Relaxed structures from a DFT study of these cases:
- a 2-atom Al cluster on Ag(111)
- a single Al adatom on Ag(111)
- a 3-atom Al cluster on Ag(111)
- a 4-atom Al cluster on Ag(111)
- a 5-atom Al cluster on Ag(111)
- a 6-atom Al cluster on Ag(111)

They can include metastable forms and reference structures, such as a clean host or a free molecule. Learned potentials proposed many of the starting structures, and made any amorphous part.

A slab (Ag64Al4), relaxed in r2SCAN+rVV10 with the first 32 atoms held:
68
Lattice="11.5315 0 0 5.7657 9.9866 0 0 0 25.6" pbc="T T F"
Ag 1.441 0.832 2
Ag 4.324 0.832 2
Ag 7.207 0.832 2
Ag 10.09 0.832 2
Ag 2.883 3.329 2
Ag 5.766 3.329 2
Ag 8.649 3.329 2
Ag 11.532 3.329 2
Ag 4.324 5.826 2
Ag 7.207 5.826 2
Ag 10.09 5.826 2
Ag 12.973 5.826 2
Ag 5.766 8.322 2
Ag 8.649 8.322 2
Ag 11.532 8.322 2
Ag 14.414 8.322 2
Ag 2.883 1.664 4.354
Ag 5.766 1.664 4.354
Ag 8.649 1.664 4.354
Ag 11.532 1.664 4.354
Ag 4.324 4.161 4.354
Ag 7.207 4.161 4.354
Ag 10.09 4.161 4.354
Ag 12.973 4.161 4.354
Ag 5.766 6.658 4.354
Ag 8.649 6.658 4.354
Ag 11.532 6.658 4.354
Ag 14.414 6.658 4.354
Ag 7.207 9.154 4.354
Ag 10.09 9.154 4.354
Ag 12.973 9.154 4.354
Ag 15.856 9.154 4.354
Ag 5.814 9.964 6.624
Ag 5.769 0.01 6.699
Ag 4.333 2.499 6.7
Ag 7.221 2.494 6.688
Ag 10.092 2.526 6.658
Ag 12.962 2.507 6.677
Ag 5.772 4.992 6.7
Ag 8.646 4.99 6.701
Ag 11.534 4.995 6.693
Ag 14.41 5 6.681
Ag 7.222 7.482 6.683
Ag 10.078 7.501 6.697
Ag 12.977 7.495 6.693
Ag 15.844 7.499 6.673
Ag 8.665 9.984 6.686
Ag 14.393 9.977 6.659
Ag 10.159 0.798 8.808
Ag 4.344 0.839 9.047
Ag 1.52 0.913 9.001
Ag 2.891 3.365 9.029
Ag 4.303 5.811 9.03
Ag 7.217 5.812 9.048
Ag 10.079 5.846 9.027
Ag 12.958 5.84 9.034
Ag 5.739 8.224 8.991
Ag 11.511 8.327 9.027
Ag 7.185 0.837 9.079
Ag 5.773 3.331 9.053
Ag 8.642 3.344 9.083
Ag 11.529 3.385 9.104
Ag 8.64 8.332 9.131
Ag 14.369 8.308 9.105
Al 8.79 1.566 11.022
Al 7.019 9.262 11.03
Al 11.481 1.629 11.081
Al 15.878 9.203 11.089

A slab (Ag64Al4), relaxed in r2SCAN+rVV10 with the first 32 atoms held:
68
Lattice="11.5315 0 0 5.7657 9.9866 0 0 0 25.6" pbc="T T F"
Ag 1.441 0.832 2
Ag 4.324 0.832 2
Ag 7.207 0.832 2
Ag 10.09 0.832 2
Ag 2.883 3.329 2
Ag 5.766 3.329 2
Ag 8.649 3.329 2
Ag 11.532 3.329 2
Ag 4.324 5.826 2
Ag 7.207 5.826 2
Ag 10.09 5.826 2
Ag 12.973 5.826 2
Ag 5.766 8.322 2
Ag 8.649 8.322 2
Ag 11.532 8.322 2
Ag 14.414 8.322 2
Ag 2.883 1.664 4.354
Ag 5.766 1.664 4.354
Ag 8.649 1.664 4.354
Ag 11.532 1.664 4.354
Ag 4.324 4.161 4.354
Ag 7.207 4.161 4.354
Ag 10.09 4.161 4.354
Ag 12.973 4.161 4.354
Ag 5.766 6.658 4.354
Ag 8.649 6.658 4.354
Ag 11.532 6.658 4.354
Ag 14.414 6.658 4.354
Ag 7.207 9.154 4.354
Ag 10.09 9.154 4.354
Ag 12.973 9.154 4.354
Ag 15.856 9.154 4.354
Ag 0 -0.001 6.675
Ag 2.882 -0.001 6.675
Ag 1.441 2.496 6.693
Ag 4.317 2.49 6.664
Ag 7.207 2.496 6.669
Ag 10.096 2.49 6.665
Ag 2.887 4.99 6.694
Ag 5.768 5.001 6.665
Ag 8.646 5.001 6.665
Ag 11.526 4.99 6.694
Ag 4.324 7.489 6.693
Ag 7.207 7.49 6.675
Ag 10.09 7.489 6.693
Ag 12.972 7.495 6.694
Ag 11.522 9.984 6.665
Ag 14.422 9.984 6.665
Ag 1.441 0.821 9.023
Ag 4.285 0.809 9.046
Ag 7.206 0.758 8.978
Ag 10.129 0.808 9.044
Ag 2.868 3.32 9.047
Ag 11.544 3.32 9.047
Ag 5.702 3.365 8.978
Ag 8.71 3.364 8.979
Ag 4.324 5.841 9.047
Ag 10.089 5.84 9.047
Ag 12.972 5.825 9.018
Ag 7.206 5.871 9.045
Ag 5.774 8.327 9.023
Ag 8.639 8.327 9.023
Ag 11.517 8.314 9.047
Ag 14.428 8.314 9.048
Al 5.716 1.636 10.992
Al 8.7 1.633 10.991
Al 7.205 4.22 10.991
Al 7.208 2.496 12.895

A slab (Ag64Al4), relaxed in r2SCAN+rVV10 with the first 32 atoms held:
68
Lattice="11.5315 0 0 5.7657 9.9866 0 0 0 25.6" pbc="T T F"
Ag 1.441 0.832 2
Ag 4.324 0.832 2
Ag 7.207 0.832 2
Ag 10.09 0.832 2
Ag 2.883 3.329 2
Ag 5.766 3.329 2
Ag 8.649 3.329 2
Ag 11.532 3.329 2
Ag 4.324 5.826 2
Ag 7.207 5.826 2
Ag 10.09 5.826 2
Ag 12.973 5.826 2
Ag 5.766 8.322 2
Ag 8.649 8.322 2
Ag 11.532 8.322 2
Ag 14.414 8.322 2
Ag 2.883 1.664 4.354
Ag 5.766 1.664 4.354
Ag 8.649 1.664 4.354
Ag 11.532 1.664 4.354
Ag 4.324 4.161 4.354
Ag 7.207 4.161 4.354
Ag 10.09 4.161 4.354
Ag 12.973 4.161 4.354
Ag 5.766 6.658 4.354
Ag 8.649 6.658 4.354
Ag 11.532 6.658 4.354
Ag 14.414 6.658 4.354
Ag 7.207 9.154 4.354
Ag 10.09 9.154 4.354
Ag 12.973 9.154 4.354
Ag 15.856 9.154 4.354
Ag 0.004 0.002 6.693
Ag 2.887 0.007 6.694
Ag 5.769 0.002 6.694
Ag 8.652 0.003 6.674
Ag 4.335 2.498 6.667
Ag 7.212 2.498 6.674
Ag 10.093 2.498 6.673
Ag 12.97 2.498 6.666
Ag 2.887 4.995 6.671
Ag 5.774 4.99 6.666
Ag 8.652 4.996 6.693
Ag 11.531 4.991 6.666
Ag 7.207 7.49 6.694
Ag 10.098 7.49 6.694
Ag 12.979 7.499 6.667
Ag 15.857 7.499 6.666
Ag 1.435 0.829 9.046
Ag 4.343 0.829 9.048
Ag 7.222 0.841 9.024
Ag 10.087 0.841 9.022
Ag 2.89 3.265 8.989
Ag 5.815 3.307 9.038
Ag 8.655 3.321 9.022
Ag 11.495 3.308 9.036
Ag 7.225 5.821 9.048
Ag 10.083 5.821 9.045
Ag 4.39 5.863 8.986
Ag 12.92 5.864 8.989
Ag 5.771 8.34 9.048
Ag 8.655 8.326 9.017
Ag 11.538 8.34 9.048
Ag 14.42 8.375 9.038
Al 4.407 4.128 10.993
Al 12.906 4.122 10.991
Al 14.428 6.744 10.993
Al 2.887 4.995 12.867

A slab (Ag64Al4), relaxed in RPBE with the first 32 atoms held:
68
Lattice="11.9102 0 0 5.9551 10.3145 0 0 0 26.4407" pbc="T T F"
Ag 1.488 0.859 2.066
Ag 4.466 0.859 2.066
Ag 7.444 0.859 2.066
Ag 10.421 0.859 2.066
Ag 2.978 3.438 2.066
Ag 5.955 3.438 2.066
Ag 8.933 3.438 2.066
Ag 11.911 3.438 2.066
Ag 4.466 6.017 2.066
Ag 7.444 6.017 2.066
Ag 10.421 6.017 2.066
Ag 13.399 6.017 2.066
Ag 5.955 8.595 2.066
Ag 8.933 8.595 2.066
Ag 11.911 8.595 2.066
Ag 14.887 8.595 2.066
Ag 2.978 1.719 4.497
Ag 5.955 1.719 4.497
Ag 8.933 1.719 4.497
Ag 11.911 1.719 4.497
Ag 4.466 4.298 4.497
Ag 7.444 4.298 4.497
Ag 10.421 4.298 4.497
Ag 13.399 4.298 4.497
Ag 5.955 6.877 4.497
Ag 8.933 6.877 4.497
Ag 11.911 6.877 4.497
Ag 14.887 6.877 4.497
Ag 7.444 9.455 4.497
Ag 10.421 9.455 4.497
Ag 13.399 9.455 4.497
Ag 16.377 9.455 4.497
Ag 6.011 10.281 6.825
Ag 5.962 0.013 6.912
Ag 4.473 2.58 6.907
Ag 7.457 2.571 6.901
Ag 10.419 2.607 6.865
Ag 13.381 2.589 6.881
Ag 8.924 5.144 6.913
Ag 5.957 5.151 6.907
Ag 11.906 5.155 6.905
Ag 14.877 5.164 6.884
Ag 7.456 7.722 6.895
Ag 10.4 7.748 6.915
Ag 13.4 7.741 6.905
Ag 16.359 7.746 6.883
Ag 8.95 10.31 6.894
Ag 14.862 10.303 6.865
Ag 10.508 0.809 9.059
Ag 4.494 0.863 9.328
Ag 1.588 0.964 9.279
Ag 5.963 3.434 9.334
Ag 2.988 3.482 9.307
Ag 4.433 5.988 9.307
Ag 7.456 5.991 9.327
Ag 10.401 6.04 9.311
Ag 13.375 6.031 9.313
Ag 5.916 8.457 9.282
Ag 11.879 8.602 9.311
Ag 7.43 0.865 9.391
Ag 8.921 3.445 9.394
Ag 11.903 3.501 9.408
Ag 14.831 8.572 9.409
Ag 8.9 8.614 9.452
Al 9.129 1.596 11.325
Al 7.18 9.612 11.315
Al 11.851 1.677 11.375
Al 16.383 9.521 11.381

A slab (Ag64Al4), relaxed in PBEsol with the first 32 atoms held:
68
Lattice="11.467 0 0 5.7335 9.9307 0 0 0 25.4569" pbc="T T F"
Ag 1.433 0.827 1.989
Ag 4.3 0.827 1.989
Ag 7.167 0.827 1.989
Ag 10.034 0.827 1.989
Ag 2.867 3.31 1.989
Ag 5.734 3.31 1.989
Ag 8.601 3.31 1.989
Ag 11.467 3.31 1.989
Ag 4.3 5.793 1.989
Ag 7.167 5.793 1.989
Ag 10.034 5.793 1.989
Ag 12.901 5.793 1.989
Ag 5.734 8.275 1.989
Ag 8.601 8.275 1.989
Ag 11.467 8.275 1.989
Ag 14.333 8.275 1.989
Ag 2.867 1.655 4.33
Ag 5.734 1.655 4.33
Ag 8.601 1.655 4.33
Ag 11.467 1.655 4.33
Ag 4.3 4.138 4.33
Ag 7.167 4.138 4.33
Ag 10.034 4.138 4.33
Ag 12.901 4.138 4.33
Ag 5.734 6.621 4.33
Ag 8.601 6.621 4.33
Ag 11.467 6.621 4.33
Ag 14.333 6.621 4.33
Ag 7.167 9.103 4.33
Ag 10.034 9.103 4.33
Ag 12.9 9.103 4.33
Ag 15.767 9.103 4.33
Ag 10.033 2.51 6.621
Ag 12.888 2.493 6.635
Ag 14.327 4.97 6.643
Ag 7.178 7.439 6.645
Ag 15.753 7.455 6.635
Ag 5.777 9.906 6.591
Ag 8.613 9.927 6.645
Ag 14.31 9.919 6.621
Ag 5.732 0.007 6.658
Ag 4.305 2.483 6.661
Ag 7.178 2.478 6.651
Ag 5.736 4.962 6.662
Ag 8.595 4.963 6.659
Ag 11.466 4.966 6.653
Ag 10.021 7.456 6.657
Ag 12.9 7.451 6.654
Ag 10.094 0.793 8.768
Ag 1.506 0.904 8.947
Ag 5.706 8.177 8.945
Ag 4.314 0.831 8.992
Ag 7.142 0.827 9.02
Ag 2.87 3.342 8.973
Ag 5.739 3.309 8.995
Ag 8.592 3.329 9.025
Ag 11.462 3.363 9.043
Ag 4.276 5.777 8.974
Ag 7.173 5.779 8.992
Ag 10.022 5.811 8.97
Ag 12.884 5.804 8.974
Ag 11.446 8.278 8.971
Ag 14.286 8.258 9.045
Ag 8.594 8.28 9.065
Al 8.714 1.574 10.952
Al 11.429 1.635 11.014
Al 15.772 9.136 11.02
Al 7.001 9.201 10.959

A slab (Ag64Al4), relaxed in RPBE with the first 32 atoms held:
68
Lattice="11.9102 0 0 5.9551 10.3145 0 0 0 26.4407" pbc="T T F"
Ag 1.488 0.859 2.066
Ag 4.466 0.859 2.066
Ag 7.444 0.859 2.066
Ag 10.421 0.859 2.066
Ag 2.978 3.438 2.066
Ag 5.955 3.438 2.066
Ag 8.933 3.438 2.066
Ag 11.911 3.438 2.066
Ag 4.466 6.017 2.066
Ag 7.444 6.017 2.066
Ag 10.421 6.017 2.066
Ag 13.399 6.017 2.066
Ag 5.955 8.595 2.066
Ag 8.933 8.595 2.066
Ag 11.911 8.595 2.066
Ag 14.887 8.595 2.066
Ag 2.978 1.719 4.497
Ag 5.955 1.719 4.497
Ag 8.933 1.719 4.497
Ag 11.911 1.719 4.497
Ag 4.466 4.298 4.497
Ag 7.444 4.298 4.497
Ag 10.421 4.298 4.497
Ag 13.399 4.298 4.497
Ag 5.955 6.877 4.497
Ag 8.933 6.877 4.497
Ag 11.911 6.877 4.497
Ag 14.887 6.877 4.497
Ag 7.444 9.455 4.497
Ag 10.421 9.455 4.497
Ag 13.399 9.455 4.497
Ag 16.377 9.455 4.497
Ag 2.982 0.003 6.891
Ag 11.905 0.003 6.891
Ag 1.489 2.579 6.9
Ag 4.46 2.57 6.873
Ag 7.444 2.578 6.889
Ag 10.428 2.57 6.874
Ag 2.983 5.154 6.903
Ag 5.96 5.167 6.874
Ag 8.928 5.167 6.874
Ag 11.905 5.154 6.903
Ag 4.466 7.735 6.9
Ag 7.444 7.73 6.891
Ag 10.422 7.735 6.9
Ag 13.399 7.742 6.903
Ag 11.899 10.313 6.873
Ag 14.899 10.313 6.873
Ag 1.489 0.847 9.301
Ag 7.444 0.761 9.262
Ag 2.958 3.427 9.329
Ag 11.929 3.427 9.329
Ag 5.871 3.487 9.263
Ag 9.017 3.486 9.263
Ag 4.466 6.039 9.329
Ag 10.421 6.039 9.329
Ag 13.399 6.017 9.3
Ag 5.966 8.601 9.301
Ag 8.922 8.602 9.301
Ag 11.891 8.584 9.329
Ag 14.907 8.584 9.329
Ag 4.438 0.843 9.365
Ag 10.45 0.843 9.365
Ag 7.444 6.05 9.365
Al 5.952 1.716 11.297
Al 8.937 1.716 11.297
Al 7.444 4.304 11.298
Al 7.444 2.58 13.273

A slab (Ag64Al4), relaxed in PBEsol with the first 32 atoms held:
68
Lattice="11.467 0 0 5.7335 9.9307 0 0 0 25.4569" pbc="T T F"
Ag 1.433 0.827 1.989
Ag 4.3 0.827 1.989
Ag 7.167 0.827 1.989
Ag 10.034 0.827 1.989
Ag 2.867 3.31 1.989
Ag 5.734 3.31 1.989
Ag 8.601 3.31 1.989
Ag 11.467 3.31 1.989
Ag 4.3 5.793 1.989
Ag 7.167 5.793 1.989
Ag 10.034 5.793 1.989
Ag 12.901 5.793 1.989
Ag 5.734 8.275 1.989
Ag 8.601 8.275 1.989
Ag 11.467 8.275 1.989
Ag 14.333 8.275 1.989
Ag 2.867 1.655 4.33
Ag 5.734 1.655 4.33
Ag 8.601 1.655 4.33
Ag 11.467 1.655 4.33
Ag 4.3 4.138 4.33
Ag 7.167 4.138 4.33
Ag 10.034 4.138 4.33
Ag 12.901 4.138 4.33
Ag 5.734 6.621 4.33
Ag 8.601 6.621 4.33
Ag 11.467 6.621 4.33
Ag 14.333 6.621 4.33
Ag 7.167 9.103 4.33
Ag 10.034 9.103 4.33
Ag 12.9 9.103 4.33
Ag 15.767 9.103 4.33
Ag 4.295 2.476 6.627
Ag 7.167 2.482 6.633
Ag 10.039 2.476 6.627
Ag 5.736 4.973 6.627
Ag 8.597 4.973 6.627
Ag 7.167 7.45 6.634
Ag 5.735 9.93 6.634
Ag 8.599 9.93 6.634
Ag 11.459 9.929 6.627
Ag 14.342 9.929 6.627
Ag 1.433 2.483 6.652
Ag 2.871 4.963 6.654
Ag 11.463 4.963 6.654
Ag 4.3 7.448 6.652
Ag 10.034 7.448 6.652
Ag 12.901 7.453 6.654
Ag 7.167 0.757 8.931
Ag 5.673 3.345 8.931
Ag 8.66 3.345 8.931
Ag 1.434 0.818 8.962
Ag 4.258 0.803 8.986
Ag 10.076 0.803 8.985
Ag 2.855 3.302 8.988
Ag 11.479 3.302 8.988
Ag 4.301 5.807 8.988
Ag 7.167 5.842 8.985
Ag 10.032 5.807 8.988
Ag 12.9 5.793 8.956
Ag 5.742 8.28 8.962
Ag 8.592 8.28 8.962
Ag 11.454 8.269 8.988
Ag 14.347 8.269 8.988
Al 5.673 1.62 10.925
Al 8.662 1.619 10.925
Al 7.166 4.209 10.925
Al 7.169 2.483 12.848

A slab (Ag64Al5), relaxed in r2SCAN+rVV10 with the first 32 atoms held:
69
Lattice="11.5315 0 0 5.7657 9.9866 0 0 0 25.6" pbc="T T F"
Ag 1.441 0.832 2
Ag 4.324 0.832 2
Ag 7.207 0.832 2
Ag 10.09 0.832 2
Ag 2.883 3.329 2
Ag 5.766 3.329 2
Ag 8.649 3.329 2
Ag 11.532 3.329 2
Ag 4.324 5.826 2
Ag 7.207 5.826 2
Ag 10.09 5.826 2
Ag 12.973 5.826 2
Ag 5.766 8.322 2
Ag 8.649 8.322 2
Ag 11.532 8.322 2
Ag 14.414 8.322 2
Ag 2.883 1.664 4.354
Ag 5.766 1.664 4.354
Ag 8.649 1.664 4.354
Ag 11.532 1.664 4.354
Ag 4.324 4.161 4.354
Ag 7.207 4.161 4.354
Ag 10.09 4.161 4.354
Ag 12.973 4.161 4.354
Ag 5.766 6.658 4.354
Ag 8.649 6.658 4.354
Ag 11.532 6.658 4.354
Ag 14.414 6.658 4.354
Ag 7.207 9.154 4.354
Ag 10.09 9.154 4.354
Ag 12.973 9.154 4.354
Ag 15.856 9.154 4.354
Ag 7.171 2.474 6.641
Ag 5.762 4.993 6.647
Ag 8.648 5.032 6.641
Ag 8.658 0.004 6.671
Ag 11.529 0.005 6.691
Ag 4.303 2.482 6.674
Ag 10.095 2.492 6.672
Ag 12.965 2.493 6.691
Ag 2.88 4.982 6.684
Ag 11.532 4.98 6.671
Ag 4.331 7.496 6.684
Ag 7.208 7.513 6.676
Ag 10.087 7.5 6.695
Ag 12.966 7.492 6.703
Ag 8.662 9.977 6.732
Ag 11.519 9.981 6.696
Ag 8.566 3.372 8.843
Ag 1.456 0.82 9.035
Ag 7.252 0.753 9.01
Ag 2.85 3.312 9.039
Ag 5.665 3.391 8.981
Ag 4.28 5.847 9.016
Ag 10.177 5.82 9.008
Ag 12.991 5.812 9.033
Ag 7.099 5.875 8.982
Ag 14.431 8.307 9.032
Ag 5.761 8.353 9.04
Ag 4.333 0.83 9.14
Ag 10.114 0.83 9.081
Ag 11.542 3.303 9.081
Ag 8.652 8.31 9.141
Ag 11.529 8.319 9.051
Al 5.954 1.793 11.029
Al 8.63 6.425 11.03
Al 8.641 1.8 11.086
Al 9.967 4.093 11.085
Al 7.196 4.165 11.108

A slab (Ag64Al5), relaxed in r2SCAN+rVV10 with the first 32 atoms held:
69
Lattice="11.5315 0 0 5.7657 9.9866 0 0 0 25.6" pbc="T T F"
Ag 1.441 0.832 2
Ag 4.324 0.832 2
Ag 7.207 0.832 2
Ag 10.09 0.832 2
Ag 2.883 3.329 2
Ag 5.766 3.329 2
Ag 8.649 3.329 2
Ag 11.532 3.329 2
Ag 4.324 5.826 2
Ag 7.207 5.826 2
Ag 10.09 5.826 2
Ag 12.973 5.826 2
Ag 5.766 8.322 2
Ag 8.649 8.322 2
Ag 11.532 8.322 2
Ag 14.414 8.322 2
Ag 2.883 1.664 4.354
Ag 5.766 1.664 4.354
Ag 8.649 1.664 4.354
Ag 11.532 1.664 4.354
Ag 4.324 4.161 4.354
Ag 7.207 4.161 4.354
Ag 10.09 4.161 4.354
Ag 12.973 4.161 4.354
Ag 5.766 6.658 4.354
Ag 8.649 6.658 4.354
Ag 11.532 6.658 4.354
Ag 14.414 6.658 4.354
Ag 7.207 9.154 4.354
Ag 10.09 9.154 4.354
Ag 12.973 9.154 4.354
Ag 15.856 9.154 4.354
Ag 4.327 2.539 6.611
Ag 1.447 2.479 6.701
Ag 7.204 2.48 6.702
Ag 10.092 2.501 6.734
Ag 5.779 5.008 6.663
Ag 8.652 4.961 6.707
Ag 11.531 4.962 6.707
Ag 14.405 5.009 6.663
Ag 7.226 7.48 6.692
Ag 10.092 7.486 6.702
Ag 12.958 7.481 6.693
Ag 15.858 7.496 6.673
Ag 8.641 9.967 6.651
Ag 11.542 9.967 6.651
Ag 14.426 9.983 6.67
Ag 17.288 9.983 6.671
Ag 4.326 0.907 8.842
Ag 1.398 0.719 9.016
Ag 7.254 0.72 9.017
Ag 10.092 0.802 9.05
Ag 2.9 3.431 8.994
Ag 5.755 3.43 8.996
Ag 7.238 5.824 9.04
Ag 10.093 5.768 9.027
Ag 12.947 5.825 9.039
Ag 4.327 5.86 9.012
Ag 5.765 8.277 9.025
Ag 14.42 8.278 9.025
Ag 11.544 3.288 9.148
Ag 8.666 8.274 9.085
Ag 11.518 8.275 9.083
Ag 8.643 3.288 9.151
Al 1.659 2.358 11.03
Al 6.996 2.358 11.032
Al 3.009 0.035 11.09
Al 5.644 0.035 11.091
Al 4.326 2.472 11.117

A slab (Ag64Al5), relaxed in r2SCAN+rVV10 with the first 32 atoms held:
69
Lattice="11.5315 0 0 5.7657 9.9866 0 0 0 25.6" pbc="T T F"
Ag 1.441 0.832 2
Ag 4.324 0.832 2
Ag 7.207 0.832 2
Ag 10.09 0.832 2
Ag 2.883 3.329 2
Ag 5.766 3.329 2
Ag 8.649 3.329 2
Ag 11.532 3.329 2
Ag 4.324 5.826 2
Ag 7.207 5.826 2
Ag 10.09 5.826 2
Ag 12.973 5.826 2
Ag 5.766 8.322 2
Ag 8.649 8.322 2
Ag 11.532 8.322 2
Ag 14.414 8.322 2
Ag 2.883 1.664 4.354
Ag 5.766 1.664 4.354
Ag 8.649 1.664 4.354
Ag 11.532 1.664 4.354
Ag 4.324 4.161 4.354
Ag 7.207 4.161 4.354
Ag 10.09 4.161 4.354
Ag 12.973 4.161 4.354
Ag 5.766 6.658 4.354
Ag 8.649 6.658 4.354
Ag 11.532 6.658 4.354
Ag 14.414 6.658 4.354
Ag 7.207 9.154 4.354
Ag 10.09 9.154 4.354
Ag 12.973 9.154 4.354
Ag 15.856 9.154 4.354
Ag 8.66 4.962 6.642
Ag 11.576 4.976 6.629
Ag 2.867 0.019 6.668
Ag 8.639 -0.001 6.698
Ag 4.32 2.499 6.675
Ag 7.193 2.486 6.676
Ag 10.099 2.49 6.688
Ag 12.961 2.508 6.705
Ag 2.909 5.006 6.706
Ag 5.781 4.999 6.698
Ag 7.203 7.494 6.677
Ag 10.069 7.51 6.658
Ag 12.943 7.495 6.711
Ag 15.851 7.487 6.689
Ag 11.51 9.974 6.709
Ag 17.288 9.983 6.682
Ag 10.207 5.806 8.846
Ag 7.158 0.769 9.039
Ag 10.067 0.792 9.039
Ag 1.394 0.877 9.036
Ag 4.296 0.856 9.033
Ag 8.606 3.18 9.024
Ag 2.861 3.338 9.029
Ag 5.707 3.284 9.031
Ag 7.34 5.812 8.986
Ag 13.026 5.815 9.042
Ag 5.711 8.349 9.035
Ag 14.388 8.3 9.032
Ag 8.601 8.449 9.021
Ag 11.499 3.316 9.139
Ag 4.39 5.821 9.093
Ag 11.486 8.314 9.144
Al 6.992 4.174 11.025
Al 9.776 4.412 10.993
Al 9.755 7.203 10.981
Al 6.97 7.445 11.036
Al 8.212 5.812 12.596

A slab (Ag64Al5), relaxed in RPBE with the first 32 atoms held:
69
Lattice="11.9102 0 0 5.9551 10.3145 0 0 0 26.4407" pbc="T T F"
Ag 1.488 0.859 2.066
Ag 4.466 0.859 2.066
Ag 7.444 0.859 2.066
Ag 10.421 0.859 2.066
Ag 2.978 3.438 2.066
Ag 5.955 3.438 2.066
Ag 8.933 3.438 2.066
Ag 11.911 3.438 2.066
Ag 4.466 6.017 2.066
Ag 7.444 6.017 2.066
Ag 10.421 6.017 2.066
Ag 13.399 6.017 2.066
Ag 5.955 8.595 2.066
Ag 8.933 8.595 2.066
Ag 11.911 8.595 2.066
Ag 14.887 8.595 2.066
Ag 2.978 1.719 4.497
Ag 5.955 1.719 4.497
Ag 8.933 1.719 4.497
Ag 11.911 1.719 4.497
Ag 4.466 4.298 4.497
Ag 7.444 4.298 4.497
Ag 10.421 4.298 4.497
Ag 13.399 4.298 4.497
Ag 5.955 6.877 4.497
Ag 8.933 6.877 4.497
Ag 11.911 6.877 4.497
Ag 14.887 6.877 4.497
Ag 7.444 9.455 4.497
Ag 10.421 9.455 4.497
Ag 13.399 9.455 4.497
Ag 16.377 9.455 4.497
Ag 7.401 2.553 6.848
Ag 8.934 5.207 6.848
Ag 8.946 0.008 6.883
Ag 11.906 0.012 6.906
Ag 4.441 2.561 6.884
Ag 10.425 2.576 6.884
Ag 13.386 2.576 6.906
Ag 2.974 5.144 6.889
Ag 11.91 5.142 6.883
Ag 5.953 5.158 6.852
Ag 4.476 7.746 6.889
Ag 10.423 7.745 6.909
Ag 13.396 7.737 6.908
Ag 7.446 7.766 6.884
Ag 11.903 10.309 6.908
Ag 8.956 10.301 6.963
Ag 8.83 3.498 9.095
Ag 1.517 0.843 9.323
Ag 7.503 0.763 9.305
Ag 2.937 3.42 9.321
Ag 5.826 3.525 9.262
Ag 10.535 6.014 9.305
Ag 13.425 6.003 9.309
Ag 4.409 6.05 9.293
Ag 7.304 6.085 9.262
Ag 5.951 8.64 9.322
Ag 11.911 8.595 9.326
Ag 14.913 8.58 9.309
Ag 10.447 0.861 9.392
Ag 11.922 3.415 9.393
Ag 4.501 0.868 9.462
Ag 8.943 8.561 9.462
Al 6.203 1.892 11.329
Al 8.905 6.574 11.329
Al 8.922 1.9 11.384
Al 10.26 4.218 11.384
Al 7.434 4.303 11.381

A slab (Ag64Al5), relaxed in PBEsol with the first 32 atoms held:
69
Lattice="11.467 0 0 5.7335 9.9307 0 0 0 25.4569" pbc="T T F"
Ag 1.433 0.827 1.989
Ag 4.3 0.827 1.989
Ag 7.167 0.827 1.989
Ag 10.034 0.827 1.989
Ag 2.867 3.31 1.989
Ag 5.734 3.31 1.989
Ag 8.601 3.31 1.989
Ag 11.467 3.31 1.989
Ag 4.3 5.793 1.989
Ag 7.167 5.793 1.989
Ag 10.034 5.793 1.989
Ag 12.901 5.793 1.989
Ag 5.734 8.275 1.989
Ag 8.601 8.275 1.989
Ag 11.467 8.275 1.989
Ag 14.333 8.275 1.989
Ag 2.867 1.655 4.33
Ag 5.734 1.655 4.33
Ag 8.601 1.655 4.33
Ag 11.467 1.655 4.33
Ag 4.3 4.138 4.33
Ag 7.167 4.138 4.33
Ag 10.034 4.138 4.33
Ag 12.901 4.138 4.33
Ag 5.734 6.621 4.33
Ag 8.601 6.621 4.33
Ag 11.467 6.621 4.33
Ag 14.333 6.621 4.33
Ag 7.167 9.103 4.33
Ag 10.034 9.103 4.33
Ag 12.9 9.103 4.33
Ag 15.767 9.103 4.33
Ag 8.611 0.004 6.635
Ag 4.281 2.469 6.64
Ag 7.132 2.462 6.61
Ag 10.039 2.479 6.638
Ag 2.863 4.956 6.648
Ag 5.731 4.966 6.614
Ag 8.6 5.005 6.61
Ag 11.468 4.953 6.635
Ag 4.306 7.455 6.648
Ag 7.168 7.471 6.641
Ag 11.466 0.006 6.654
Ag 12.894 2.48 6.654
Ag 10.032 7.46 6.658
Ag 12.893 7.452 6.666
Ag 8.611 9.924 6.688
Ag 11.455 9.925 6.658
Ag 8.522 3.354 8.81
Ag 5.636 3.372 8.94
Ag 7.064 5.845 8.94
Ag 1.446 0.819 8.98
Ag 7.209 0.75 8.962
Ag 10.06 0.826 9.029
Ag 2.837 3.297 8.986
Ag 11.481 3.287 9.029
Ag 4.259 5.816 8.963
Ag 10.12 5.794 8.961
Ag 12.918 5.782 8.978
Ag 5.729 8.306 8.986
Ag 11.465 8.276 9.004
Ag 14.351 8.264 8.978
Ag 4.304 0.824 9.078
Ag 8.604 8.273 9.078
Al 5.899 1.764 10.965
Al 8.604 1.769 11.024
Al 9.937 4.076 11.023
Al 8.589 6.422 10.965
Al 7.147 4.149 11.052
